Relaxed structures from a DFT study of an adlayer of CH2CHCH2 on Pt(111)

They can include metastable forms and reference structures, such as a clean host or a free molecule. Learned potentials proposed many of the starting structures, and made any amorphous part.

A slab (C18H30Pt76), relaxed in rev-vdW-DF2 with the first 38 atoms held:
124
Lattice="12.1874 0 0 -6.0937 10.5546 0 0 0 25" pbc="T T F"
Pt 0 0 6
Pt 4.811 0.555 6
Pt 9.622 1.111 6
Pt 2.245 1.667 6
Pt 7.056 2.222 6
Pt -0.321 2.777 6
Pt 4.49 3.333 6
Pt 9.301 3.889 6
Pt 1.924 4.444 6
Pt 6.735 5 6
Pt -0.641 5.555 6
Pt 4.169 6.111 6
Pt -3.207 6.666 6
Pt 1.604 7.222 6
Pt 6.414 7.777 6
Pt -0.962 8.333 6
Pt 3.849 8.888 6
Pt -3.528 9.444 6
Pt 1.283 9.999 6
Pt 3.207 0.37 8.283
Pt 8.018 0.926 8.283
Pt 0.641 1.481 8.283
Pt 5.452 2.037 8.283
Pt 10.263 2.592 8.283
Pt 2.886 3.148 8.283
Pt 7.697 3.703 8.283
Pt 0.321 4.259 8.283
Pt 5.132 4.814 8.283
Pt -2.245 5.37 8.283
Pt 2.566 5.925 8.283
Pt 7.377 6.481 8.283
Pt 0 7.036 8.283
Pt 4.811 7.592 8.283
Pt -2.566 8.147 8.283
Pt 2.245 8.703 8.283
Pt -5.132 9.258 8.283
Pt -0.321 9.814 8.283
Pt 4.49 10.369 8.283
Pt 1.602 0.183 10.527
Pt 6.419 0.764 10.495
Pt 8.681 2.421 10.549
Pt -1.262 4.045 10.51
Pt 3.544 4.626 10.543
Pt 8.322 5.177 10.532
Pt 1.009 5.742 10.532
Pt -1.652 6.875 10.547
Pt 0.609 8.466 10.535
Pt 2.935 10.159 10.527
Pt 11.203 1.277 10.585
Pt 3.871 1.848 10.619
Pt 1.31 2.939 10.584
Pt 6.086 3.559 10.578
Pt 3.22 7.401 10.634
Pt -4.206 7.924 10.605
Pt 5.476 9.078 10.623
Pt -1.878 9.644 10.602
Pt 5.744 6.333 10.676
Pt 1.307 9.963 12.635
Pt -0.619 5.541 12.669
Pt -3.501 9.448 12.736
Pt 7.086 2.271 12.789
Pt 2.348 1.591 12.932
Pt -0.344 2.781 12.874
Pt 4.527 3.333 12.936
Pt 9.37 3.877 12.863
Pt 1.878 4.423 12.857
Pt 6.733 5.039 12.941
Pt 0.021 0.128 12.95
Pt 4.966 0.586 13.032
Pt 9.517 1.087 12.991
Pt 4.07 6.004 13.034
Pt -3.244 6.584 12.951
Pt 1.589 7.289 12.953
Pt -1.058 8.312 13.017
Pt 3.88 8.898 12.961
Pt 6.429 7.862 13.093
C 7.18 1.697 14.802
C 5.955 0.856 14.911
C 0.441 1.009 14.898
C 1.922 1.115 14.927
C 8.529 1.058 14.885
C -0.276 2.303 14.905
C 9.603 4.448 14.857
C 2.14 4.675 14.896
C 3.572 5.054 14.944
C 7.305 5.246 14.938
C 8.733 5.646 14.886
C 4.421 3.833 14.964
C -0.337 7.46 15
C 1.096 7.752 14.958
C 4.286 8.839 15.017
H -1.533 4.628 15.107
H -0.604 6.402 15.098
C 5.458 7.962 15.105
C -1.385 8.41 15.135
H 8.48 0.004 15.19
H 2.443 0.191 15.216
C 6.825 8.334 15.16
H 1.326 8.804 15.16
H 10.896 2.227 15.296
H 1.972 3.691 15.341
H 1.419 5.386 15.3
H -5.068 9.367 15.287
H 0.13 10.409 15.257
H 7.111 2.634 15.363
H 3.924 2.973 15.433
H 0.258 3.127 15.392
H 5.415 3.972 15.385
H 7.205 4.249 15.379
H 5.229 6.933 15.372
H -2.381 8.048 15.382
H 4.452 9.867 15.353
H -0.015 0.247 15.547
H 5.175 1.301 15.544
H 2.296 1.951 15.537
H 9.213 3.607 15.451
H 6.641 5.93 15.463
H 3.411 8.399 15.505
H -1.185 9.407 15.512
H 9.213 1.605 15.55
H 3.831 5.863 15.648
H -3.135 6.443 15.576
H 1.716 7.098 15.583
H 7.532 7.625 15.584

A slab (C18H30Pt76), relaxed in rev-vdW-DF2 with the first 38 atoms held:
124
Lattice="12.1874 0 0 -6.0937 10.5546 0 0 0 25" pbc="T T F"
Pt 0 0 6
Pt 4.811 0.555 6
Pt 9.622 1.111 6
Pt 2.245 1.667 6
Pt 7.056 2.222 6
Pt -0.321 2.777 6
Pt 4.49 3.333 6
Pt 9.301 3.889 6
Pt 1.924 4.444 6
Pt 6.735 5 6
Pt -0.641 5.555 6
Pt 4.169 6.111 6
Pt -3.207 6.666 6
Pt 1.604 7.222 6
Pt 6.414 7.777 6
Pt -0.962 8.333 6
Pt 3.849 8.888 6
Pt -3.528 9.444 6
Pt 1.283 9.999 6
Pt 3.207 0.37 8.283
Pt 8.018 0.926 8.283
Pt 0.641 1.481 8.283
Pt 5.452 2.037 8.283
Pt 10.263 2.592 8.283
Pt 2.886 3.148 8.283
Pt 7.697 3.703 8.283
Pt 0.321 4.259 8.283
Pt 5.132 4.814 8.283
Pt -2.245 5.37 8.283
Pt 2.566 5.925 8.283
Pt 7.377 6.481 8.283
Pt 0 7.036 8.283
Pt 4.811 7.592 8.283
Pt -2.566 8.147 8.283
Pt 2.245 8.703 8.283
Pt -5.132 9.258 8.283
Pt -0.321 9.814 8.283
Pt 4.49 10.369 8.283
Pt 11.22 1.273 10.543
Pt 3.88 1.855 10.543
Pt 1.271 2.984 10.519
Pt 6.071 3.486 10.525
Pt 8.387 5.195 10.524
Pt 0.99 5.727 10.528
Pt 5.771 6.318 10.503
Pt 0.653 8.508 10.538
Pt 1.587 0.135 10.552
Pt 6.399 0.695 10.571
Pt 8.679 2.398 10.597
Pt -1.313 4.018 10.605
Pt 3.552 4.634 10.598
Pt -1.592 6.881 10.558
Pt 3.194 7.411 10.564
Pt 5.465 9.063 10.616
Pt -1.937 9.618 10.619
Pt 2.885 10.172 10.594
Pt -4.14 7.968 10.652
Pt 6.753 4.96 12.649
Pt 2.243 1.665 12.653
Pt -0.608 5.513 12.715
Pt 7.039 2.179 12.775
Pt 12.113 0.039 12.942
Pt 4.786 0.533 12.944
Pt -0.267 2.775 12.918
Pt 1.956 4.451 12.915
Pt 4.208 6.183 12.897
Pt 1.598 7.148 12.912
Pt 6.499 7.671 12.936
Pt 3.845 8.856 12.917
Pt 1.28 10.007 12.929
Pt 9.585 1.066 12.951
Pt 4.524 3.358 13.023
Pt 9.279 3.845 13.05
Pt -3.103 6.63 12.96
Pt -0.857 8.326 12.953
Pt -3.58 9.404 13.05
C 11.607 0.804 14.893
C -0.01 2.174 14.901
C 4.65 6.943 14.858
C 6.124 6.978 14.881
C 0.906 7.165 14.899
C 4.096 8.311 14.916
C 0.098 8.403 14.905
C 0.932 9.643 14.946
C 2.859 0.023 14.968
C 4.275 0.361 14.971
H 2.115 0.816 15.044
C 10.121 0.854 14.956
C 3.435 3.413 15.037
C 2.366 4.405 14.97
C -2.806 6.16 14.982
C 4.835 3.645 15.122
C 8.437 3.825 15.055
H 7.442 4.27 15.08
C -2.633 4.698 15.063
H 6.594 6.006 15.064
H 0.328 6.26 15.128
H 1.04 2.217 15.195
H 3.095 2.402 15.239
C -3.688 9.258 15.174
H 5.203 4.645 15.334
H 2.646 5.407 15.284
H -1.917 6.693 15.337
H 4.817 9.018 15.34
H -1.668 4.33 15.419
H 3.142 8.375 15.438
H 1.91 9.48 15.402
H -1.254 10.102 15.413
H 0.48 10.532 15.39
H 3.539 10.536 15.385
H 12.106 0.063 15.544
H 4.53 1.296 15.469
H 9.783 1.76 15.47
H 8.482 2.831 15.492
H -0.585 2.884 15.517
H 5.482 2.85 15.502
H 1.442 4.091 15.465
H 4.161 6.212 15.518
H -3.706 6.508 15.502
H 1.807 7.203 15.529
H -0.798 8.377 15.548
H -2.984 8.512 15.539
H -4.717 9.13 15.497
H 6.525 7.718 15.585

A slab (C18H30Pt76), relaxed in rev-vdW-DF2 with the first 38 atoms held:
124
Lattice="12.1874 0 0 -6.0937 10.5546 0 0 0 25" pbc="T T F"
Pt 0 0 6
Pt 4.811 0.555 6
Pt 9.622 1.111 6
Pt 2.245 1.667 6
Pt 7.056 2.222 6
Pt -0.321 2.777 6
Pt 4.49 3.333 6
Pt 9.301 3.889 6
Pt 1.924 4.444 6
Pt 6.735 5 6
Pt -0.641 5.555 6
Pt 4.169 6.111 6
Pt -3.207 6.666 6
Pt 1.604 7.222 6
Pt 6.414 7.777 6
Pt -0.962 8.333 6
Pt 3.849 8.888 6
Pt -3.528 9.444 6
Pt 1.283 9.999 6
Pt 3.207 0.37 8.283
Pt 8.018 0.926 8.283
Pt 0.641 1.481 8.283
Pt 5.452 2.037 8.283
Pt 10.263 2.592 8.283
Pt 2.886 3.148 8.283
Pt 7.697 3.703 8.283
Pt 0.321 4.259 8.283
Pt 5.132 4.814 8.283
Pt -2.245 5.37 8.283
Pt 2.566 5.925 8.283
Pt 7.377 6.481 8.283
Pt 0 7.036 8.283
Pt 4.811 7.592 8.283
Pt -2.566 8.147 8.283
Pt 2.245 8.703 8.283
Pt -5.132 9.258 8.283
Pt -0.321 9.814 8.283
Pt 4.49 10.369 8.283
Pt 6.401 0.738 10.509
Pt 3.84 1.809 10.544
Pt -1.257 4.061 10.539
Pt 3.517 4.572 10.522
Pt 8.334 5.148 10.536
Pt 5.822 6.3 10.502
Pt 3.165 7.402 10.487
Pt -4.173 8.002 10.544
Pt 5.501 9.111 10.544
Pt 2.892 10.219 10.487
Pt 11.27 1.312 10.635
Pt 8.712 2.407 10.563
Pt 1.3 2.971 10.623
Pt 6.08 3.542 10.59
Pt -1.57 6.846 10.562
Pt 0.611 8.468 10.631
Pt -1.911 9.62 10.629
Pt 1.606 0.197 10.68
Pt 0.959 5.734 10.652
Pt 4.21 6.086 12.623
Pt -3.22 6.656 12.669
Pt 3.858 8.886 12.652
Pt 1.319 10.01 12.745
Pt 7.119 2.202 12.75
Pt 4.919 0.546 12.942
Pt 9.625 1.098 12.934
Pt 4.479 3.233 12.925
Pt 9.27 3.879 12.895
Pt 6.362 7.766 12.882
Pt 2.267 1.657 12.968
Pt -0.251 2.805 12.972
Pt 2.027 4.487 12.973
Pt 6.706 4.936 13.002
Pt -0.703 5.469 12.954
Pt 1.639 7.235 13.033
Pt -3.503 9.419 12.974
Pt 0.034 0.01 13.071
Pt -0.925 8.297 13.077
C 5.133 1.268 14.911
C 4.18 2.401 14.899
C 9.6 4.308 14.899
C -1.151 4.658 14.9
C 2.542 5.151 14.919
C 6.035 7.298 14.908
C 9.716 0.674 14.988
C 2.772 1.938 14.962
C -0.317 3.441 14.964
H 3.624 5.331 14.969
C 6.912 6.153 15.019
C 2.312 7.682 15.043
C -2.065 8.065 15.024
C -3.189 8.994 14.993
C 4.772 10.336 15.046
H 6.174 1.546 15.137
C 6.465 4.815 15.122
C 1.765 6.377 15.068
H 4.989 7.04 15.097
H 3.394 7.777 15.081
H 4.549 9.274 15.129
C 0.038 0.159 15.199
H 7.958 6.392 15.194
H -2.294 7.005 15.154
C -0.718 8.448 15.202
H 8.775 0.183 15.266
H 8.969 5.113 15.261
H 2.66 0.962 15.444
H 2.082 2.638 15.427
H 9.362 3.385 15.449
H 0.678 3.613 15.362
H 5.414 4.68 15.371
H 0.757 6.228 15.447
H -4.095 8.538 15.396
H 0.279 1.177 15.49
H 9.841 1.624 15.515
H -0.813 2.639 15.524
H 4.421 3.256 15.544
H 7.13 4.044 15.516
H 6.344 8.159 15.508
H 1.768 8.528 15.461
H -0.464 9.47 15.473
H -2.966 9.933 15.508
H 4.8 0.453 15.569
H 2.258 4.373 15.634
H -0.875 5.488 15.573
H -0.053 7.7 15.611
H -5.367 9.975 15.605

A slab (C18H30Pt76), relaxed in rev-vdW-DF2 with the first 38 atoms held:
124
Lattice="12.1874 0 0 -6.0937 10.5546 0 0 0 25" pbc="T T F"
Pt 0 0 6
Pt 4.811 0.555 6
Pt 9.622 1.111 6
Pt 2.245 1.667 6
Pt 7.056 2.222 6
Pt -0.321 2.777 6
Pt 4.49 3.333 6
Pt 9.301 3.889 6
Pt 1.924 4.444 6
Pt 6.735 5 6
Pt -0.641 5.555 6
Pt 4.169 6.111 6
Pt -3.207 6.666 6
Pt 1.604 7.222 6
Pt 6.414 7.777 6
Pt -0.962 8.333 6
Pt 3.849 8.888 6
Pt -3.528 9.444 6
Pt 1.283 9.999 6
Pt 3.207 0.37 8.283
Pt 8.018 0.926 8.283
Pt 0.641 1.481 8.283
Pt 5.452 2.037 8.283
Pt 10.263 2.592 8.283
Pt 2.886 3.148 8.283
Pt 7.697 3.703 8.283
Pt 0.321 4.259 8.283
Pt 5.132 4.814 8.283
Pt -2.245 5.37 8.283
Pt 2.566 5.925 8.283
Pt 7.377 6.481 8.283
Pt 0 7.036 8.283
Pt 4.811 7.592 8.283
Pt -2.566 8.147 8.283
Pt 2.245 8.703 8.283
Pt -5.132 9.258 8.283
Pt -0.321 9.814 8.283
Pt 4.49 10.369 8.283
Pt 1.603 0.187 10.527
Pt 6.42 0.768 10.495
Pt 8.682 2.424 10.549
Pt -1.261 4.049 10.51
Pt 3.546 4.63 10.543
Pt 8.323 5.181 10.532
Pt 1.011 5.746 10.531
Pt -1.651 6.879 10.547
Pt 0.61 8.47 10.535
Pt 2.936 10.162 10.527
Pt 11.204 1.28 10.585
Pt 3.872 1.851 10.62
Pt 1.311 2.942 10.584
Pt 6.087 3.563 10.578
Pt 3.221 7.405 10.634
Pt -4.204 7.928 10.606
Pt 5.477 9.082 10.623
Pt -1.877 9.648 10.602
Pt 5.745 6.337 10.676
Pt 1.309 9.97 12.635
Pt -0.617 5.548 12.669
Pt -3.499 9.456 12.736
Pt 7.089 2.279 12.788
Pt 2.351 1.598 12.932
Pt -0.342 2.789 12.873
Pt 4.529 3.341 12.936
Pt 9.373 3.885 12.864
Pt 1.881 4.431 12.857
Pt 6.737 5.046 12.942
Pt 0.024 0.136 12.951
Pt 4.97 0.595 13.034
Pt 9.52 1.095 12.991
Pt 4.073 6.012 13.034
Pt -3.241 6.593 12.951
Pt 1.591 7.297 12.954
Pt -1.055 8.32 13.017
Pt 3.883 8.905 12.962
Pt 6.431 7.87 13.094
C 7.185 1.708 14.802
C 5.961 0.867 14.912
C 0.445 1.02 14.899
C 1.926 1.127 14.928
C 8.534 1.068 14.886
C -0.273 2.314 14.905
C 9.607 4.458 14.857
C 2.143 4.686 14.896
C 3.576 5.066 14.944
C 7.31 5.256 14.939
C 8.738 5.656 14.886
C 4.425 3.844 14.964
C -0.337 7.474 15.002
C 1.097 7.764 14.959
C 4.289 8.85 15.018
H -1.528 4.638 15.106
H -0.606 6.416 15.1
C 5.461 7.973 15.108
C -1.385 8.424 15.135
H 8.485 0.016 15.192
H 2.447 0.203 15.22
C 6.829 8.345 15.161
H 1.328 8.816 15.16
H -1.287 2.239 15.297
H 1.974 3.703 15.344
H 1.423 5.399 15.299
H -5.064 9.378 15.286
H 0.135 10.421 15.259
H 7.116 2.645 15.362
H 3.928 2.985 15.435
H 0.262 3.139 15.39
H 5.419 3.984 15.385
H 7.21 4.261 15.382
H 5.233 6.944 15.375
H -2.381 8.063 15.38
H 4.453 9.878 15.354
H -0.012 0.258 15.549
H 5.18 1.313 15.544
H 9.218 1.617 15.55
H 2.3 1.964 15.535
H 9.218 3.618 15.452
H 6.645 5.941 15.463
H 3.414 8.408 15.507
H -1.187 9.423 15.509
H 3.835 5.875 15.647
H -3.13 6.454 15.576
H 1.715 7.109 15.586
H 7.536 7.638 15.585

A slab (C21H35Pt76), relaxed in rev-vdW-DF2 with the first 38 atoms held:
132
Lattice="12.1874 0 0 -6.0937 10.5546 0 0 0 25" pbc="T T F"
Pt 0 0 6
Pt 4.811 0.555 6
Pt 9.622 1.111 6
Pt 2.245 1.667 6
Pt 7.056 2.222 6
Pt -0.321 2.777 6
Pt 4.49 3.333 6
Pt 9.301 3.889 6
Pt 1.924 4.444 6
Pt 6.735 5 6
Pt -0.641 5.555 6
Pt 4.169 6.111 6
Pt -3.207 6.666 6
Pt 1.604 7.222 6
Pt 6.414 7.777 6
Pt -0.962 8.333 6
Pt 3.849 8.888 6
Pt -3.528 9.444 6
Pt 1.283 9.999 6
Pt 3.207 0.37 8.283
Pt 8.018 0.926 8.283
Pt 0.641 1.481 8.283
Pt 5.452 2.037 8.283
Pt 10.263 2.592 8.283
Pt 2.886 3.148 8.283
Pt 7.697 3.703 8.283
Pt 0.321 4.259 8.283
Pt 5.132 4.814 8.283
Pt -2.245 5.37 8.283
Pt 2.566 5.925 8.283
Pt 7.377 6.481 8.283
Pt 0 7.036 8.283
Pt 4.811 7.592 8.283
Pt -2.566 8.147 8.283
Pt 2.245 8.703 8.283
Pt -5.132 9.258 8.283
Pt -0.321 9.814 8.283
Pt 4.49 10.369 8.283
Pt 6.403 0.748 10.509
Pt 1.287 2.97 10.539
Pt 8.369 5.178 10.545
Pt 3.202 7.384 10.534
Pt 0.607 8.503 10.514
Pt 5.469 9.067 10.514
Pt 1.669 0.197 10.585
Pt 11.208 1.321 10.553
Pt 3.858 1.854 10.603
Pt 8.653 2.365 10.624
Pt 6.128 3.535 10.554
Pt -1.286 4.065 10.61
Pt 3.563 4.631 10.559
Pt 0.952 5.733 10.583
Pt 5.821 6.3 10.61
Pt -1.643 6.842 10.585
Pt -4.166 7.993 10.61
Pt -1.931 9.606 10.625
Pt 2.937 10.171 10.552
Pt 0.028 0.058 12.708
Pt 1.323 10.002 12.693
Pt 1.979 4.508 12.845
Pt 4.852 0.472 12.899
Pt 7.008 2.168 12.93
Pt -0.336 2.756 12.918
Pt 4.557 3.354 12.874
Pt 9.324 3.782 12.907
Pt 6.853 4.975 12.917
Pt -0.686 5.54 12.919
Pt 4.217 6.098 12.872
Pt -3.274 6.736 12.946
Pt 1.596 7.279 12.866
Pt 6.432 7.926 12.937
Pt 3.855 8.821 12.862
Pt 2.237 1.77 12.959
Pt -0.962 8.272 12.953
Pt 9.608 1.004 13.106
Pt -3.498 9.561 13.163
C 4.361 8.094 14.828
C 5.444 0.678 14.892
C 6.055 2.026 14.863
C 0.228 2.534 14.924
C 1.693 2.681 14.875
C 5.007 3.068 14.89
C 8.825 3.928 14.92
C 2.136 4.083 14.874
C 7.778 4.969 14.88
C -0.654 6.114 14.921
C 8.298 6.341 14.913
C 4.211 6.621 14.885
C -0.324 7.559 14.883
C 1.137 7.771 14.859
C 5.774 8.493 14.877
H 5.945 9.561 15.036
H 1.461 8.788 15.105
C 9.83 0.835 15.198
H 3.145 4.262 15.227
H 7.516 7.025 15.205
H 0.016 10.413 15.187
H -0.09 1.557 15.285
H 8.484 2.969 15.304
H 5.293 4.023 15.337
H 5.086 6.123 15.331
H 3.289 6.264 15.345
C -3.36 9.434 15.269
H 10.744 0.254 15.37
H 10.04 1.882 15.439
H 4.094 2.68 15.353
H -2.437 4.23 15.431
H 1.445 4.754 15.39
H 0.134 5.526 15.398
H -1.599 5.867 15.39
H -3.881 8.491 15.418
H 3.627 8.685 15.39
H 4.503 0.655 15.452
H 2.281 1.967 15.468
H 6.919 2.213 15.513
H -0.296 3.345 15.454
H 6.889 4.782 15.501
H -3.009 6.508 15.545
H 1.692 7.035 15.459
H -0.91 8.22 15.542
H -2.3 9.279 15.49
H 6.342 7.919 15.625
H 7.753 0.694 15.941
H 1.109 0.128 16.073
C 8.766 0.326 16.087
C -3.934 10.412 16.207
C 2.888 10.065 17.133
C 2.799 0.351 17.282
H 3.884 9.68 17.368
H 3.84 0.098 17.498
H 2.077 9.778 17.804
H 2.29 1.004 17.994

A slab (C21H35Pt76), relaxed in rev-vdW-DF2 with the first 38 atoms held:
132
Lattice="12.1874 0 0 -6.0937 10.5546 0 0 0 25" pbc="T T F"
Pt 0 0 6
Pt 4.811 0.555 6
Pt 9.622 1.111 6
Pt 2.245 1.667 6
Pt 7.056 2.222 6
Pt -0.321 2.777 6
Pt 4.49 3.333 6
Pt 9.301 3.889 6
Pt 1.924 4.444 6
Pt 6.735 5 6
Pt -0.641 5.555 6
Pt 4.169 6.111 6
Pt -3.207 6.666 6
Pt 1.604 7.222 6
Pt 6.414 7.777 6
Pt -0.962 8.333 6
Pt 3.849 8.888 6
Pt -3.528 9.444 6
Pt 1.283 9.999 6
Pt 3.207 0.37 8.283
Pt 8.018 0.926 8.283
Pt 0.641 1.481 8.283
Pt 5.452 2.037 8.283
Pt 10.263 2.592 8.283
Pt 2.886 3.148 8.283
Pt 7.697 3.703 8.283
Pt 0.321 4.259 8.283
Pt 5.132 4.814 8.283
Pt -2.245 5.37 8.283
Pt 2.566 5.925 8.283
Pt 7.377 6.481 8.283
Pt 0 7.036 8.283
Pt 4.811 7.592 8.283
Pt -2.566 8.147 8.283
Pt 2.245 8.703 8.283
Pt -5.132 9.258 8.283
Pt -0.321 9.814 8.283
Pt 4.49 10.369 8.283
Pt 1.639 0.165 10.513
Pt 6.387 0.746 10.542
Pt 1.253 2.972 10.515
Pt 3.203 7.397 10.537
Pt 0.621 8.513 10.521
Pt 5.46 9.071 10.514
Pt 11.208 1.345 10.579
Pt 3.903 1.876 10.578
Pt 8.671 2.395 10.577
Pt 6.087 3.558 10.613
Pt 3.568 4.637 10.56
Pt 8.355 5.165 10.551
Pt 0.944 5.757 10.551
Pt 5.803 6.309 10.613
Pt -1.63 6.825 10.572
Pt -4.166 7.959 10.581
Pt -1.902 9.616 10.608
Pt 2.928 10.185 10.556
Pt -1.287 4.054 10.658
Pt 0.007 0.084 12.712
Pt 2.262 1.716 12.691
Pt 1.959 4.457 12.736
Pt 1.311 10.04 12.729
Pt 7.046 2.216 12.784
Pt -0.631 5.488 12.912
Pt 4.178 6.115 12.891
Pt -3.228 6.692 12.9
Pt 1.633 7.293 12.873
Pt 6.418 7.905 12.937
Pt -0.916 8.214 12.929
Pt 3.867 8.856 12.873
Pt -3.497 9.442 12.905
Pt 4.849 0.546 13.015
Pt 9.63 1.062 13.034
Pt 9.31 3.813 12.976
Pt 6.814 5.019 12.954
Pt 4.519 3.411 13.115
Pt -0.263 2.777 13.16
C 4.367 8.147 14.848
C 7.744 5.165 14.899
C -0.432 5.965 14.917
C -3.705 6.441 14.915
C 4.176 6.677 14.893
C -0.284 7.441 14.876
C 1.139 7.819 14.858
C 5.799 8.49 14.885
C 3.622 0.242 15.032
C 8.624 3.98 14.952
C -3.249 9.582 14.983
C 5.033 0.342 15.134
C 9.685 0.948 15.115
C 0.488 2.599 15.149
H 1.35 3.286 15.083
H 1.351 8.872 15.069
H 6 9.554 15.076
H 3.023 1.145 15.152
H 0.854 1.561 15.218
C 4.108 3.539 15.177
H 9.987 1.973 15.344
H 3.574 2.601 15.341
H 8.104 3.067 15.254
H 3.377 4.343 15.333
H 0.486 5.468 15.263
H 5.035 6.156 15.331
H 3.247 6.329 15.35
H 7.904 7.288 15.268
H -2.734 8.688 15.339
H 10.509 0.285 15.413
H 3.661 8.764 15.423
H -4.245 9.693 15.422
H -0.486 10.004 15.381
H 7.537 1.142 15.487
H 5.443 1.265 15.538
H 9.542 4.118 15.543
H 6.822 5.125 15.495
H -1.3 5.582 15.456
H -2.751 6.398 15.45
H 1.765 7.168 15.483
H -0.966 8.02 15.52
H 6.375 7.853 15.573
C 8.438 0.624 15.83
H 6.079 2.995 16.02
C 5.203 3.638 16.166
C -0.308 2.932 16.342
H -0.659 3.961 16.446
C 2.253 10.376 16.903
H -0.186 1.048 17.327
C 5.172 4.411 17.263
H 3.123 9.844 17.299
C -0.533 2.085 17.36
H 1.308 10.24 17.434
H 4.328 5.073 17.472
H 5.983 4.39 17.993
H -1.066 2.4 18.259

A slab (C21H35Pt76), relaxed in rev-vdW-DF2 with the first 38 atoms held:
132
Lattice="12.1874 0 0 -6.0937 10.5546 0 0 0 25" pbc="T T F"
Pt 0 0 6
Pt 4.811 0.555 6
Pt 9.622 1.111 6
Pt 2.245 1.667 6
Pt 7.056 2.222 6
Pt -0.321 2.777 6
Pt 4.49 3.333 6
Pt 9.301 3.889 6
Pt 1.924 4.444 6
Pt 6.735 5 6
Pt -0.641 5.555 6
Pt 4.169 6.111 6
Pt -3.207 6.666 6
Pt 1.604 7.222 6
Pt 6.414 7.777 6
Pt -0.962 8.333 6
Pt 3.849 8.888 6
Pt -3.528 9.444 6
Pt 1.283 9.999 6
Pt 3.207 0.37 8.283
Pt 8.018 0.926 8.283
Pt 0.641 1.481 8.283
Pt 5.452 2.037 8.283
Pt 10.263 2.592 8.283
Pt 2.886 3.148 8.283
Pt 7.697 3.703 8.283
Pt 0.321 4.259 8.283
Pt 5.132 4.814 8.283
Pt -2.245 5.37 8.283
Pt 2.566 5.925 8.283
Pt 7.377 6.481 8.283
Pt 0 7.036 8.283
Pt 4.811 7.592 8.283
Pt -2.566 8.147 8.283
Pt 2.245 8.703 8.283
Pt -5.132 9.258 8.283
Pt -0.321 9.814 8.283
Pt 4.49 10.369 8.283
Pt 1.644 0.164 10.527
Pt 6.424 0.753 10.51
Pt 11.202 1.314 10.519
Pt 1.298 2.982 10.525
Pt 8.343 5.197 10.55
Pt 3.197 7.377 10.547
Pt 0.621 8.5 10.518
Pt 5.454 9.047 10.521
Pt 3.895 1.861 10.564
Pt 8.649 2.384 10.62
Pt 6.116 3.553 10.575
Pt -1.308 4.111 10.572
Pt 3.524 4.626 10.608
Pt 0.971 5.729 10.622
Pt 5.787 6.29 10.628
Pt -1.637 6.854 10.578
Pt -4.177 7.979 10.61
Pt -1.92 9.613 10.608
Pt 2.939 10.173 10.558
Pt 0.022 0.06 12.71
Pt -0.329 2.779 12.749
Pt 1.338 10.03 12.695
Pt 2.262 1.661 12.755
Pt 4.871 0.492 12.895
Pt 7.003 2.207 12.932
Pt 4.506 3.366 12.912
Pt 9.313 3.818 12.9
Pt -0.659 5.558 12.928
Pt 4.139 6.061 12.909
Pt -3.253 6.749 12.935
Pt 1.601 7.285 12.897
Pt -0.957 8.289 12.93
Pt 3.858 8.819 12.886
Pt 6.842 5.021 12.96
Pt 6.41 7.905 12.951
Pt 9.658 1.045 13.069
Pt 1.875 4.377 13.061
Pt -3.493 9.532 13.072
C 5.474 0.719 14.889
C 6.053 2.079 14.874
C 5 3.121 14.922
C 8.832 3.993 14.922
C 7.825 5.076 14.905
C -0.52 6.172 14.919
C 8.43 6.419 14.933
C 4.118 6.578 14.917
C -0.323 7.641 14.874
C 1.126 7.935 14.857
C 4.323 8.046 14.854
C 5.751 8.386 14.911
H 1.404 8.98 15.04
C 10.073 1.026 15.135
C 1.767 3.873 15.115
H 5.964 9.432 15.15
H 0.158 2.404 15.153
H 2.524 3.086 15.16
C -3.477 9.636 15.17
H 0.072 10.479 15.193
H 11.028 0.505 15.293
H 10.241 2.095 15.306
H 8.47 3.043 15.309
H 0.376 5.676 15.285
H 7.742 7.174 15.281
H 1.128 0.668 15.444
H 4.527 0.666 15.432
H 4.098 2.746 15.422
H 5.301 4.08 15.35
H -2.404 4.261 15.401
H 4.968 6.056 15.378
H 3.18 6.247 15.365
H 3.617 8.679 15.409
H -4.125 8.798 15.427
H 6.926 2.261 15.515
H 6.936 4.929 15.54
H -1.388 5.801 15.458
H -2.824 6.501 15.498
H 1.714 7.271 15.507
H -0.968 8.261 15.519
H -2.462 9.402 15.517
H 6.295 7.715 15.592
C 0.53 3.295 15.673
H 2.12 4.743 15.692
C 2.087 0.296 15.819
H 8.019 0.849 15.919
C 9.046 0.504 16.056
C -0.082 3.671 16.807
C 2.631 0.9 16.89
C 3.204 10.244 17.094
H -0.927 3.108 17.211
H 3.565 0.546 17.335
H 4.214 9.882 17.306
H 2.134 1.743 17.373
H 0.256 4.537 17.383
H 2.412 9.938 17.781
